Relaxed structures from a DFT study of the Σ93 (825)[11-2] symmetric tilt grain boundary in fcc Rh

They can include metastable forms and reference structures, such as a clean host or a free molecule. Learned potentials proposed many of the starting structures, and made any amorphous part.

One form of the boundary (Rh122), relaxed in r2SCAN:
122
Lattice="4.6548 0 0 0 14.9631 0 0 0 24.6827" pbc="T T T"
Rh 2.744 8.802 0.049
Rh 1.952 13.372 0.223
Rh 1.151 2.961 0.46
Rh 0.402 7.579 0.659
Rh 4.293 12.184 0.804
Rh 3.49 1.765 1.012
Rh 2.723 6.368 1.25
Rh 1.977 10.987 1.432
Rh 1.178 0.575 1.632
Rh 0.388 5.153 1.851
Rh 4.295 9.768 1.987
Rh 3.503 14.341 2.207
Rh 2.704 3.932 2.402
Rh 1.957 8.552 2.588
Rh 1.187 13.149 2.822
Rh 0.38 2.731 3.026
Rh 4.277 7.338 3.182
Rh 3.529 11.963 3.379
Rh 2.721 1.547 3.613
Rh 1.937 6.117 3.795
Rh 1.187 10.727 3.973
Rh 0.405 0.333 4.207
Rh 4.263 4.91 4.364
Rh 3.528 9.523 4.487
Rh 2.724 14.114 4.821
Rh 1.908 3.7 4.995
Rh 1.146 8.282 5.156
Rh 0.433 12.926 5.439
Rh 4.268 2.507 5.59
Rh 3.514 7.078 5.687
Rh 2.803 11.685 5.846
Rh 1.91 1.327 6.217
Rh 1.107 5.84 6.417
Rh 0.351 10.431 6.564
Rh 4.247 0.138 6.771
Rh 3.454 4.672 6.85
Rh 2.723 9.278 6.896
Rh 3.444 2.349 8.079
Rh 2.723 6.926 8.086
Rh 0.4 8.13 8.107
Rh 1.795 11.893 8.076
Rh 4.116 12.816 8.102
Rh 1.884 14.466 8.104
Rh 1.095 3.652 8.323
Rh 3.455 4.719 9.337
Rh 2.681 9.336 9.269
Rh 4.24 0.159 9.41
Rh 0.32 10.477 9.608
Rh 1.095 5.93 9.79
Rh 1.897 1.36 9.952
Rh 2.768 11.731 10.334
Rh 3.485 7.135 10.498
Rh 4.252 2.539 10.582
Rh 0.404 12.961 10.75
Rh 1.124 8.327 11.027
Rh 1.895 3.745 11.169
Rh 2.702 14.155 11.355
Rh 3.503 9.565 11.687
Rh 4.238 4.952 11.818
Rh 0.384 0.374 11.973
Rh 1.163 10.775 12.213
Rh 1.91 6.161 12.39
Rh 2.703 1.591 12.564
Rh 3.504 12.002 12.802
Rh 4.252 7.384 13
Rh 0.362 2.779 13.145
Rh 1.165 13.198 13.354
Rh 1.932 8.595 13.592
Rh 2.678 3.976 13.774
Rh 3.477 14.388 13.973
Rh 4.267 9.81 14.193
Rh 0.36 5.195 14.329
Rh 1.152 0.622 14.548
Rh 1.951 11.031 14.743
Rh 2.698 6.411 14.929
Rh 3.467 1.815 15.164
Rh 4.274 12.232 15.367
Rh 0.377 7.625 15.524
Rh 1.126 3 15.721
Rh 1.933 13.416 15.954
Rh 2.718 8.846 16.137
Rh 3.468 4.236 16.314
Rh 4.25 14.63 16.549
Rh 0.392 10.053 16.706
Rh 1.127 5.44 16.828
Rh 1.93 0.85 17.163
Rh 2.747 11.263 17.337
Rh 3.508 6.681 17.497
Rh 4.221 2.037 17.781
Rh 0.387 12.456 17.931
Rh 1.141 7.885 18.028
Rh 1.852 3.278 18.188
Rh 2.744 13.636 18.559
Rh 3.548 9.123 18.758
Rh 4.304 4.532 18.905
Rh 0.408 14.825 19.113
Rh 1.932 5.685 19.238
Rh 1.201 10.291 19.191
Rh 2.771 0.497 20.445
Rh 0.539 2.147 20.444
Rh 2.86 3.07 20.417
Rh 4.255 6.833 20.449
Rh 1.932 8.037 20.427
Rh 1.211 12.614 20.421
Rh 3.56 11.311 20.665
Rh 1.974 5.627 21.611
Rh 1.2 10.244 21.679
Rh 0.415 14.804 21.751
Rh 4.334 4.487 21.95
Rh 3.56 9.033 22.131
Rh 2.758 13.603 22.293
Rh 1.887 3.232 22.675
Rh 1.17 7.828 22.839
Rh 0.403 12.424 22.923
Rh 4.251 2.003 23.091
Rh 3.53 6.636 23.368
Rh 2.76 11.218 23.51
Rh 1.953 0.808 23.696
Rh 1.151 5.398 24.028
Rh 0.417 10.011 24.16
Rh 4.271 14.589 24.314
Rh 3.492 4.188 24.555

One form of the boundary (Rh126), relaxed in r2SCAN:
126
Lattice="4.6548 0 0 0 14.9631 0 0 0 25.4145" pbc="T T T"
Rh 3.885 0.963 0.083
Rh 3.098 5.562 0.265
Rh 2.317 10.113 0.541
Rh 1.559 14.714 0.696
Rh 0.78 4.361 0.797
Rh 4.648 8.902 1.105
Rh 3.081 3.159 1.446
Rh 3.869 13.496 1.361
Rh 2.339 7.717 1.728
Rh 0.776 1.978 2.012
Rh 1.56 12.305 1.975
Rh 0.03 6.52 2.167
Rh 3.924 10.998 2.436
Rh 3.065 0.836 2.615
Rh 2.27 5.272 2.866
Rh 1.498 9.757 3.124
Rh 0.784 14.571 3.193
Rh 4.629 4.136 3.273
Rh 4.629 1.763 4.489
Rh 2.288 3.028 4.489
Rh 3.811 6.506 4.489
Rh 1.478 7.503 4.489
Rh 3.831 9.138 4.489
Rh 2.649 11.622 4.489
Rh 0.347 12.336 4.489
Rh 3.079 14.099 4.489
Rh 4.629 4.136 5.704
Rh 0.784 14.571 5.784
Rh 1.498 9.757 5.854
Rh 2.27 5.272 6.111
Rh 3.065 0.836 6.362
Rh 3.924 10.998 6.541
Rh 0.03 6.52 6.81
Rh 0.776 1.978 6.966
Rh 1.56 12.305 7.002
Rh 2.339 7.717 7.25
Rh 3.081 3.159 7.531
Rh 3.869 13.496 7.617
Rh 4.648 8.902 7.873
Rh 0.78 4.361 8.18
Rh 1.559 14.714 8.281
Rh 2.317 10.113 8.436
Rh 3.098 5.562 8.712
Rh 3.885 0.963 8.894
Rh 0.008 11.357 9.036
Rh 0.79 6.768 9.307
Rh 1.552 2.176 9.504
Rh 2.33 12.551 9.596
Rh 3.096 7.971 9.834
Rh 3.87 3.368 10.095
Rh 0 13.762 10.23
Rh 0.771 9.17 10.445
Rh 1.555 4.571 10.711
Rh 2.327 0 10.842
Rh 3.1 10.392 10.973
Rh 3.884 5.793 11.24
Rh 0 1.201 11.454
Rh 0.785 11.595 11.589
Rh 1.559 6.992 11.851
Rh 2.325 2.412 12.088
Rh 3.103 12.787 12.181
Rh 3.864 8.195 12.378
Rh 4.647 3.606 12.648
Rh 0.77 14 12.791
Rh 1.557 9.401 12.972
Rh 2.337 4.85 13.248
Rh 3.096 0.249 13.403
Rh 3.874 10.602 13.504
Rh 0.007 6.061 13.812
Rh 0.785 1.467 14.068
Rh 1.574 11.804 14.153
Rh 2.316 7.246 14.435
Rh 3.094 2.658 14.682
Rh 3.879 12.985 14.719
Rh 4.624 8.443 14.874
Rh 0.731 3.965 15.143
Rh 1.59 14.127 15.322
Rh 2.385 9.691 15.573
Rh 3.156 5.206 15.831
Rh 3.871 0.392 15.901
Rh 0.026 10.827 15.981
Rh 1.576 0.865 17.196
Rh 4.308 2.627 17.196
Rh 2.006 3.341 17.196
Rh 0.824 5.826 17.196
Rh 3.177 7.46 17.196
Rh 0.844 8.458 17.196
Rh 2.367 11.936 17.196
Rh 0.026 13.2 17.196
Rh 0.026 10.827 18.411
Rh 3.871 0.392 18.491
Rh 3.156 5.206 18.561
Rh 2.385 9.691 18.819
Rh 1.59 14.127 19.07
Rh 0.731 3.965 19.249
Rh 4.624 8.443 19.518
Rh 3.094 2.658 19.709
Rh 3.879 12.985 19.673
Rh 2.316 7.246 19.957
Rh 1.574 11.804 20.239
Rh 0.785 1.467 20.324
Rh 0.007 6.061 20.58
Rh 3.874 10.602 20.888
Rh 3.096 0.249 20.989
Rh 2.337 4.85 21.144
Rh 1.557 9.401 21.42
Rh 0.77 14 21.601
Rh 4.647 3.606 21.744
Rh 3.864 8.195 22.014
Rh 3.103 12.787 22.211
Rh 2.325 2.412 22.304
Rh 1.559 6.992 22.541
Rh 0.785 11.595 22.802
Rh 0 1.201 22.937
Rh 3.884 5.793 23.152
Rh 3.1 10.392 23.418
Rh 2.327 0 23.55
Rh 1.555 4.571 23.681
Rh 0.771 9.17 23.947
Rh 0 13.762 24.162
Rh 3.87 3.368 24.297
Rh 3.096 7.971 24.558
Rh 2.33 12.551 24.795
Rh 1.552 2.176 24.888
Rh 0.79 6.768 25.085
Rh 0.008 11.357 25.356

One form of the boundary (Rh246), relaxed in r2SCAN:
246
Lattice="9.3096 0 0 0 14.9631 0 0 0 24.9099" pbc="T T T"
Rh 3.901 13.295 0.166
Rh 8.556 13.296 0.17
Rh 3.113 2.897 0.434
Rh 7.76 2.896 0.446
Rh 2.345 7.483 0.565
Rh 6.994 7.496 0.578
Rh 1.578 12.085 0.698
Rh 6.226 12.084 0.708
Rh 0.784 1.688 0.976
Rh 5.438 1.689 0.977
Rh 0.012 6.282 1.175
Rh 4.665 6.278 1.181
Rh 3.897 10.881 1.321
Rh 8.559 10.879 1.33
Rh 3.13 0.501 1.566
Rh 7.768 0.502 1.618
Rh 2.34 5.061 1.789
Rh 6.995 5.066 1.792
Rh 1.576 9.669 1.9
Rh 6.227 9.679 1.907
Rh 0.816 14.268 2.102
Rh 5.449 14.271 2.169
Rh 0.015 3.87 2.382
Rh 4.666 3.867 2.393
Rh 3.893 8.451 2.513
Rh 8.548 8.455 2.523
Rh 3.132 13.064 2.737
Rh 7.777 13.054 2.714
Rh 2.341 2.642 2.982
Rh 6.995 2.644 2.988
Rh 1.57 7.239 3.092
Rh 6.225 7.244 3.099
Rh 0.834 11.854 3.224
Rh 5.468 11.862 3.233
Rh 0.001 1.464 3.588
Rh 4.658 1.467 3.586
Rh 3.866 6.023 3.768
Rh 8.523 6.03 3.761
Rh 3.1 10.624 3.882
Rh 7.752 10.62 3.895
Rh 2.382 0.27 4.196
Rh 7.014 0.254 4.226
Rh 1.568 4.819 4.333
Rh 6.222 4.82 4.34
Rh 0.817 9.427 4.405
Rh 5.466 9.423 4.405
Rh 0.111 14.003 4.569
Rh 4.655 14.05 4.762
Rh 3.844 3.614 5.025
Rh 8.506 3.631 4.993
Rh 3.072 8.212 5.11
Rh 7.726 8.206 5.121
Rh 6.927 12.765 5.321
Rh 2.355 12.838 5.389
Rh 1.535 2.416 5.517
Rh 6.166 2.419 5.516
Rh 0.79 7.014 5.564
Rh 5.44 7.009 5.565
Rh 0.025 11.624 5.625
Rh 4.659 11.603 5.634
Rh 3.082 5.924 6.635
Rh 7.738 5.904 6.609
Rh 1.567 0.023 6.795
Rh 6.039 0.063 6.798
Rh 3.807 1.568 6.795
Rh 8.456 1.723 6.796
Rh 0.769 4.651 6.807
Rh 5.419 4.658 6.807
Rh 0.03 9.236 6.805
Rh 4.682 9.224 6.805
Rh 2.355 10.443 6.76
Rh 7.005 10.41 6.761
Rh 8.444 14.174 6.807
Rh 0.73 6.987 8.034
Rh 5.378 6.984 8.035
Rh 4.612 11.586 7.977
Rh 9.289 11.603 7.987
Rh 1.512 2.411 8.083
Rh 6.143 2.414 8.085
Rh 2.319 12.818 8.209
Rh 6.895 12.745 8.27
Rh 3.035 8.166 8.466
Rh 7.688 8.156 8.451
Rh 3.817 3.62 8.572
Rh 8.477 3.633 8.604
Rh 4.626 14.041 8.822
Rh 0.082 13.98 9.042
Rh 0.79 9.399 9.2
Rh 5.437 9.396 9.198
Rh 1.536 4.805 9.279
Rh 6.191 4.806 9.274
Rh 6.981 0.237 9.378
Rh 2.348 0.255 9.408
Rh 3.061 10.599 9.72
Rh 7.712 10.594 9.706
Rh 3.827 6.004 9.846
Rh 8.483 6.01 9.853
Rh 4.625 1.453 10.01
Rh 9.278 1.45 10.006
Rh 0.805 11.831 10.38
Rh 5.439 11.841 10.366
Rh 1.539 7.219 10.505
Rh 6.194 7.223 10.498
Rh 2.309 2.624 10.619
Rh 6.964 2.627 10.612
Rh 3.104 13.04 10.855
Rh 7.747 13.027 10.883
Rh 3.861 8.43 11.082
Rh 8.515 8.434 11.071
Rh 4.63 3.85 11.207
Rh 9.289 3.853 11.219
Rh 5.417 14.256 11.422
Rh 0.786 14.252 11.497
Rh 1.543 9.648 11.706
Rh 6.193 9.659 11.697
Rh 2.304 5.039 11.821
Rh 6.96 5.045 11.818
Rh 3.1 0.479 12.033
Rh 7.738 0.479 11.982
Rh 3.864 10.86 12.282
Rh 8.526 10.856 12.275
Rh 4.634 6.261 12.425
Rh 9.291 6.264 12.432
Rh 0.753 1.667 12.625
Rh 5.408 1.668 12.621
Rh 1.549 12.067 12.901
Rh 6.197 12.066 12.889
Rh 2.315 7.467 13.033
Rh 6.965 7.48 13.02
Rh 3.084 2.879 13.163
Rh 7.732 2.879 13.153
Rh 3.871 13.274 13.432
Rh 8.526 13.275 13.431
Rh 4.644 8.685 13.636
Rh 9.298 8.681 13.63
Rh 0.751 4.084 13.785
Rh 5.413 4.082 13.776
Rh 6.18 14.463 14.021
Rh 1.542 14.461 14.073
Rh 2.315 9.897 14.247
Rh 6.97 9.902 14.243
Rh 3.083 5.284 14.362
Rh 7.733 5.294 14.355
Rh 3.86 0.692 14.624
Rh 8.494 0.695 14.557
Rh 4.643 11.096 14.848
Rh 9.295 11.093 14.836
Rh 0.762 6.508 14.978
Rh 5.416 6.512 14.968
Rh 1.532 1.909 15.169
Rh 6.177 1.9 15.192
Rh 2.315 12.319 15.443
Rh 6.969 12.322 15.436
Rh 7.739 7.724 15.547
Rh 3.085 7.719 15.554
Rh 3.841 3.102 15.688
Rh 8.475 3.109 15.679
Rh 4.652 13.496 16.041
Rh 9.308 13.499 16.043
Rh 0.787 8.933 16.216
Rh 5.443 8.94 16.223
Rh 1.558 4.343 16.35
Rh 6.21 4.339 16.337
Rh 2.295 14.709 16.681
Rh 6.927 14.693 16.651
Rh 3.087 10.143 16.795
Rh 7.742 10.144 16.788
Rh 3.844 5.54 16.86
Rh 8.493 5.536 16.86
Rh 9.199 0.96 17.024
Rh 4.654 0.913 17.217
Rh 0.803 11.332 17.448
Rh 5.465 11.349 17.48
Rh 1.584 6.757 17.576
Rh 6.238 6.751 17.565
Rh 6.955 2.125 17.844
Rh 2.383 2.198 17.776
Rh 8.519 7.949 18.019
Rh 3.869 7.954 18.02
Rh 3.143 12.544 17.971
Rh 7.774 12.547 17.972
Rh 9.285 3.339 18.08
Rh 4.651 3.36 18.089
Rh 6.228 9.039 19.09
Rh 1.571 9.059 19.064
Rh 6.954 4.52 19.215
Rh 2.305 4.553 19.216
Rh 7.742 14.94 19.249
Rh 0.866 0.789 19.262
Rh 4.628 5.74 19.26
Rh 9.279 5.727 19.26
Rh 3.891 10.305 19.262
Rh 8.54 10.312 19.262
Rh 0.853 13.24 19.251
Rh 5.503 13.395 19.25
Rh 3.27 14.9 19.253
Rh 0.021 3.361 20.442
Rh 4.698 3.377 20.432
Rh 3.931 7.979 20.49
Rh 8.58 7.976 20.489
Rh 3.167 12.549 20.54
Rh 7.797 12.552 20.538
Rh 6.991 2.145 20.664
Rh 2.414 2.218 20.725
Rh 1.621 6.807 20.906
Rh 6.275 6.797 20.921
Rh 5.492 11.343 21.027
Rh 0.832 11.33 21.059
Rh 4.683 0.922 21.277
Rh 9.227 0.983 21.497
Rh 3.872 5.567 21.653
Rh 8.52 5.564 21.655
Rh 3.119 10.157 21.729
Rh 7.773 10.158 21.734
Rh 2.329 14.726 21.833
Rh 6.961 14.708 21.863
Rh 1.597 4.369 22.161
Rh 6.249 4.364 22.175
Rh 0.827 8.954 22.308
Rh 5.483 8.959 22.301
Rh 0.031 13.513 22.461
Rh 4.685 13.51 22.465
Rh 3.871 3.122 22.821
Rh 8.505 3.132 22.835
Rh 3.115 7.74 22.953
Rh 7.771 7.744 22.96
Rh 2.346 12.336 23.067
Rh 7.001 12.339 23.074
Rh 1.562 1.936 23.338
Rh 6.206 1.923 23.31
Rh 0.795 6.53 23.526
Rh 5.448 6.533 23.537
Rh 0.021 11.11 23.674
Rh 4.68 11.113 23.662
Rh 3.892 0.707 23.876
Rh 8.524 0.711 23.952
Rh 3.116 5.305 24.152
Rh 7.767 5.315 24.161
Rh 2.349 9.918 24.273
Rh 7.006 9.924 24.276
Rh 1.572 14.484 24.437
Rh 6.21 14.485 24.488
Rh 0.784 4.107 24.73
Rh 5.445 4.103 24.737
Rh 0.019 8.7 24.886
Rh 4.676 8.702 24.88

One form of the boundary (Rh122), relaxed in r2SCAN:
122
Lattice="4.6548 0 0 0 14.9631 0 0 0 24.6825" pbc="T T T"
Rh 3.509 4.518 0.124
Rh 2.707 9.071 0.362
Rh 1.916 13.641 0.535
Rh 1.168 3.292 0.712
Rh 0.389 7.854 0.953
Rh 4.243 12.431 1.107
Rh 3.508 2.082 1.238
Rh 2.707 6.672 1.57
Rh 1.899 11.225 1.756
Rh 1.13 0.844 1.898
Rh 0.409 5.478 2.177
Rh 4.256 10.02 2.344
Rh 3.49 14.615 2.429
Rh 2.773 4.248 2.592
Rh 1.9 8.84 2.974
Rh 1.099 13.408 3.135
Rh 0.326 2.993 3.315
Rh 4.243 7.64 3.516
Rh 3.459 12.199 3.589
Rh 2.688 1.851 3.655
Rh 1.098 11.132 4.609
Rh 0.4 0.649 4.814
Rh 1.796 4.411 4.848
Rh 4.117 5.334 4.824
Rh 1.884 6.983 4.824
Rh 3.446 9.831 4.846
Rh 2.723 14.408 4.84
Rh 2.716 1.799 6.029
Rh 3.449 12.154 6.075
Rh 4.244 7.621 6.155
Rh 0.346 2.952 6.361
Rh 1.103 13.325 6.508
Rh 1.907 8.811 6.706
Rh 2.798 4.205 7.08
Rh 3.509 14.562 7.239
Rh 4.264 9.989 7.337
Rh 0.428 5.446 7.488
Rh 1.141 0.802 7.77
Rh 1.903 11.183 7.929
Rh 2.719 6.634 8.104
Rh 3.523 2.044 8.438
Rh 4.258 12.393 8.561
Rh 0.4 7.817 8.718
Rh 1.182 3.247 8.953
Rh 1.931 13.601 9.13
Rh 2.716 9.031 9.312
Rh 3.524 4.483 9.547
Rh 4.272 14.821 9.743
Rh 0.376 10.215 9.9
Rh 1.182 5.669 10.103
Rh 1.952 1.072 10.338
Rh 2.699 11.416 10.523
Rh 3.498 6.862 10.719
Rh 4.29 2.288 10.938
Rh 0.383 12.636 11.074
Rh 1.173 8.059 11.294
Rh 1.972 3.507 11.493
Rh 2.718 13.852 11.675
Rh 3.485 9.248 11.913
Rh 4.288 4.704 12.122
Rh 0.397 0.099 12.267
Rh 1.146 10.445 12.465
Rh 1.948 5.892 12.703
Rh 2.739 1.322 12.876
Rh 3.487 11.671 13.053
Rh 4.266 7.109 13.294
Rh 0.412 2.532 13.448
Rh 1.146 12.881 13.579
Rh 1.948 8.291 13.911
Rh 2.756 3.739 14.098
Rh 3.525 14.119 14.239
Rh 4.245 9.485 14.518
Rh 0.399 4.943 14.686
Rh 1.164 0.348 14.77
Rh 1.882 10.715 14.933
Rh 2.754 6.123 15.316
Rh 3.556 1.555 15.477
Rh 4.329 11.97 15.657
Rh 1.196 2.764 15.93
Rh 0.412 7.323 15.857
Rh 1.967 13.112 15.997
Rh 3.556 3.831 16.951
Rh 1.932 0.555 17.181
Rh 1.209 5.132 17.187
Rh 2.771 7.98 17.165
Rh 0.538 9.629 17.165
Rh 2.859 10.552 17.19
Rh 4.255 14.314 17.155
Rh 1.205 2.809 18.417
Rh 1.939 13.164 18.37
Rh 0.411 7.342 18.496
Rh 4.309 12.011 18.702
Rh 3.552 1.638 18.849
Rh 2.748 6.152 19.047
Rh 1.857 10.758 19.421
Rh 1.146 0.401 19.58
Rh 0.391 4.974 19.678
Rh 4.227 9.517 19.829
Rh 3.514 14.161 20.111
Rh 2.752 3.78 20.271
Rh 1.935 8.329 20.445
Rh 1.132 12.919 20.78
Rh 0.397 2.57 20.902
Rh 4.254 7.146 21.059
Rh 3.472 11.716 21.294
Rh 2.723 1.362 21.471
Rh 1.938 5.932 21.654
Rh 1.131 10.48 21.888
Rh 0.383 0.142 22.085
Rh 4.279 4.749 22.241
Rh 3.472 9.294 22.445
Rh 2.703 13.891 22.679
Rh 1.956 3.547 22.864
Rh 1.157 8.102 23.06
Rh 0.365 12.675 23.279
Rh 4.272 2.327 23.415
Rh 3.482 6.904 23.635
Rh 2.683 11.456 23.835
Rh 1.937 1.111 24.016
Rh 1.169 5.715 24.254
Rh 0.367 10.259 24.464
Rh 4.257 14.864 24.608

One form of the boundary (Rh244), relaxed in r2SCAN:
244
Lattice="9.3096 0 0 4.6548 14.9631 0 0 0 24.73" pbc="T T T"
Rh 3.1 0.484 0.194
Rh 7.763 0.479 0.18
Rh 6.974 5.048 0.371
Rh 2.316 5.064 0.368
Rh 6.229 9.675 0.525
Rh 10.862 9.663 0.53
Rh 5.442 14.255 0.756
Rh 10.095 14.257 0.763
Rh 4.655 3.847 0.944
Rh 9.295 3.86 0.974
Rh 3.875 8.445 1.12
Rh 8.531 8.461 1.154
Rh 7.778 13.032 1.358
Rh 12.409 13.032 1.35
Rh 2.317 2.638 1.542
Rh 6.976 2.623 1.558
Rh 6.219 7.244 1.687
Rh 10.856 7.235 1.688
Rh 5.475 11.85 1.837
Rh 10.089 11.819 1.954
Rh 4.642 1.43 2.175
Rh 9.3 1.451 2.178
Rh 3.854 6.027 2.315
Rh 8.498 6.032 2.358
Rh 12.377 10.606 2.497
Rh 7.777 10.638 2.6
Rh 2.338 0.243 2.824
Rh 7.019 0.243 2.803
Rh 1.538 4.832 2.906
Rh 6.205 4.821 2.893
Rh 5.459 9.409 2.992
Rh 10.124 9.414 3.035
Rh 4.635 14.003 3.281
Rh 9.373 13.951 3.29
Rh 3.83 3.68 3.471
Rh 8.486 3.646 3.575
Rh 3.05 8.168 3.722
Rh 7.715 8.201 3.78
Rh 6.968 12.767 3.968
Rh 11.637 12.792 3.99
Rh 1.514 2.416 4.085
Rh 6.194 2.419 4.065
Rh 5.415 6.988 4.134
Rh 10.064 7.027 4.153
Rh 4.653 11.594 4.199
Rh 1.001 0.012 5.361
Rh 6.179 0.022 5.361
Rh 8.402 1.697 5.361
Rh 3.889 2.037 5.361
Rh 5.388 4.63 5.361
Rh 10.069 4.643 5.361
Rh 3.055 5.921 5.361
Rh 7.725 5.896 5.361
Rh 4.678 9.212 5.361
Rh 9.278 9.56 5.361
Rh 6.932 10.451 5.361
Rh 11.683 10.461 5.361
Rh 9.343 12.171 5.361
Rh 8.141 14.664 5.361
Rh 4.653 11.594 6.523
Rh 1.514 2.416 6.637
Rh 5.415 6.988 6.588
Rh 10.064 7.027 6.569
Rh 6.194 2.419 6.657
Rh 11.637 12.792 6.732
Rh 6.968 12.767 6.754
Rh 7.715 8.201 6.942
Rh 3.05 8.168 7
Rh 8.486 3.646 7.147
Rh 3.83 3.68 7.251
Rh 4.635 14.003 7.441
Rh 9.373 13.951 7.432
Rh 5.459 9.409 7.73
Rh 10.124 9.414 7.687
Rh 1.538 4.832 7.816
Rh 6.205 4.821 7.829
Rh 2.338 0.243 7.898
Rh 7.019 0.243 7.919
Rh 7.777 10.638 8.122
Rh 12.377 10.606 8.225
Rh 3.854 6.027 8.407
Rh 8.498 6.032 8.364
Rh 4.642 1.43 8.547
Rh 9.3 1.451 8.544
Rh 10.089 11.819 8.768
Rh 5.475 11.85 8.885
Rh 6.219 7.244 9.035
Rh 10.856 7.235 9.034
Rh 2.317 2.638 9.18
Rh 6.976 2.623 9.164
Rh 7.778 13.032 9.364
Rh 12.409 13.032 9.372
Rh 3.875 8.445 9.602
Rh 8.531 8.461 9.568
Rh 9.295 3.86 9.748
Rh 4.655 3.847 9.778
Rh 5.442 14.255 9.966
Rh 10.095 14.257 9.959
Rh 6.229 9.675 10.197
Rh 10.862 9.663 10.192
Rh 6.974 5.048 10.351
Rh 2.316 5.064 10.354
Rh 3.1 0.484 10.528
Rh 7.763 0.479 10.542
Rh 8.546 10.877 10.737
Rh 3.881 10.877 10.778
Rh 4.658 6.271 10.967
Rh 9.287 6.258 10.962
Rh 0.77 1.679 11.15
Rh 5.418 1.672 11.164
Rh 6.217 12.082 11.392
Rh 10.86 12.075 11.361
Rh 2.327 7.482 11.543
Rh 6.982 7.482 11.543
Rh 3.104 2.888 11.726
Rh 7.748 2.881 11.695
Rh 8.546 13.291 11.923
Rh 13.195 13.284 11.937
Rh 4.677 8.705 12.125
Rh 9.306 8.692 12.12
Rh 5.418 4.086 12.349
Rh 10.084 4.086 12.309
Rh 6.201 14.485 12.545
Rh 10.864 14.479 12.559
Rh 6.99 9.915 12.736
Rh 11.649 9.899 12.733
Rh 3.102 5.3 12.895
Rh 7.735 5.288 12.89
Rh 3.869 0.706 13.128
Rh 8.523 0.708 13.121
Rh 4.669 11.103 13.339
Rh 9.309 11.116 13.309
Rh 5.434 6.502 13.519
Rh 10.09 6.518 13.485
Rh 1.555 1.931 13.715
Rh 6.186 1.931 13.723
Rh 6.988 12.34 13.923
Rh 11.648 12.326 13.907
Rh 3.109 7.728 14.053
Rh 7.746 7.719 14.052
Rh 8.489 3.113 14.202
Rh 3.876 3.144 14.319
Rh 4.664 13.512 14.543
Rh 9.323 13.533 14.54
Rh 5.466 8.931 14.723
Rh 10.11 8.936 14.68
Rh 1.587 4.357 14.862
Rh 6.187 4.325 14.965
Rh 6.946 14.72 15.168
Rh 11.626 14.72 15.189
Rh 7.759 10.142 15.258
Rh 12.426 10.131 15.271
Rh 3.84 5.549 15.4
Rh 8.505 5.554 15.357
Rh 9.329 0.96 15.646
Rh 4.591 1.012 15.655
Rh 10.134 11.283 15.836
Rh 5.479 11.317 15.94
Rh 6.25 6.762 16.145
Rh 10.914 6.795 16.087
Rh 6.996 2.196 16.333
Rh 2.327 2.171 16.355
Rh 7.77 12.544 16.43
Rh 3.901 7.936 16.518
Rh 8.549 7.975 16.499
Rh 12.451 12.547 16.45
Rh 9.311 3.369 16.564
Rh 5.823 0.299 17.726
Rh 4.622 2.792 17.726
Rh 2.281 4.502 17.726
Rh 7.032 4.512 17.726
Rh 4.686 5.403 17.726
Rh 9.286 5.751 17.726
Rh 10.91 9.042 17.726
Rh 6.239 9.067 17.726
Rh 3.895 10.32 17.726
Rh 8.577 10.333 17.726
Rh 10.075 12.926 17.726
Rh 5.563 13.266 17.726
Rh 7.785 14.941 17.726
Rh 12.963 14.951 17.726
Rh 9.311 3.369 18.888
Rh 3.901 7.936 18.934
Rh 8.549 7.975 18.953
Rh 7.77 12.544 19.022
Rh 12.451 12.547 19.002
Rh 2.327 2.171 19.097
Rh 6.996 2.196 19.119
Rh 6.25 6.762 19.307
Rh 10.914 6.795 19.365
Rh 5.479 11.317 19.512
Rh 10.134 11.283 19.616
Rh 4.591 1.012 19.797
Rh 9.329 0.96 19.806
Rh 3.84 5.549 20.052
Rh 8.505 5.554 20.095
Rh 7.759 10.142 20.194
Rh 12.426 10.131 20.181
Rh 6.946 14.72 20.284
Rh 11.626 14.72 20.263
Rh 6.187 4.325 20.487
Rh 1.587 4.357 20.59
Rh 5.466 8.931 20.729
Rh 10.11 8.936 20.772
Rh 4.664 13.512 20.909
Rh 9.323 13.533 20.912
Rh 3.876 3.144 21.133
Rh 8.489 3.113 21.25
Rh 3.109 7.728 21.399
Rh 7.746 7.719 21.4
Rh 6.988 12.34 21.529
Rh 11.648 12.326 21.545
Rh 1.555 1.931 21.737
Rh 6.186 1.931 21.729
Rh 5.434 6.502 21.933
Rh 10.09 6.518 21.967
Rh 4.669 11.103 22.113
Rh 9.309 11.116 22.143
Rh 3.869 0.706 22.324
Rh 8.523 0.708 22.331
Rh 3.102 5.3 22.557
Rh 7.735 5.288 22.562
Rh 6.99 9.915 22.715
Rh 11.649 9.899 22.719
Rh 6.201 14.485 22.907
Rh 10.864 14.479 22.893
Rh 5.418 4.086 23.102
Rh 10.084 4.086 23.143
Rh 4.677 8.705 23.327
Rh 9.306 8.692 23.332
Rh 8.546 13.291 23.529
Rh 13.195 13.284 23.515
Rh 3.104 2.888 23.726
Rh 7.748 2.881 23.757
Rh 2.327 7.482 23.908
Rh 6.982 7.482 23.908
Rh 6.217 12.082 24.06
Rh 10.86 12.075 24.091
Rh 0.77 1.679 24.302
Rh 5.418 1.672 24.288
Rh 4.658 6.271 24.485
Rh 9.287 6.258 24.49
Rh 3.881 10.877 24.674
Rh 8.546 10.877 24.714
